Relaxed crystal structures

NaTaNbSe4 (P3m1), relaxed in vdW-DF-cx:
{"group": "P3m1", "cell": {"a": 3.481, "c": 14.373}, "sites": [["Na", "1a", 0, 0, 0], ["Ta", "1b", "1/3", "2/3", 0.267], ["Nb", "1a", 0, 0, 0.7351], ["Se", "1c", "2/3", "1/3", 0.1504], ["Se", "1c", "2/3", "1/3", 0.3805], ["Se", "1c", "2/3", "1/3", 0.6211], ["Se", "1c", "2/3", "1/3", 0.8518]]}

NbSe2 (P-3m1), relaxed in vdW-DF-cx:
{"group": "P-3m1", "cell": {"a": 3.434, "c": 6.184}, "sites": [["Nb", "1a", 0, 0, 0], ["Se", "2d", "1/3", "2/3", 0.272]]}

NbSe2 (P63/mmc), relaxed in vdW-DF-cx:
{"group": "P6_3/mmc", "cell": {"a": 3.43, "c": 12.751}, "sites": [["Nb", "2c", "1/3", "2/3", 0.25], ["Se", "4f", "1/3", "2/3", 0.6181]]}

TaSe2 (P63/mmc), relaxed in vdW-DF-cx:
{"group": "P6_3/mmc", "cell": {"a": 3.427, "c": 12.524}, "sites": [["Ta", "2b", 0, 0, 0.25], ["Se", "4f", "1/3", "2/3", 0.1159]]}

NbSe2 (P-6m2), relaxed in vdW-DF-cx:
{"group": "P-6m2", "cell": {"a": 3.43, "c": 12.569}, "sites": [["Nb", "1a", 0, 0, 0], ["Nb", "1f", "2/3", "1/3", 0.5], ["Se", "2h", "1/3", "2/3", 0.1337], ["Se", "2g", 0, 0, 0.3662]]}
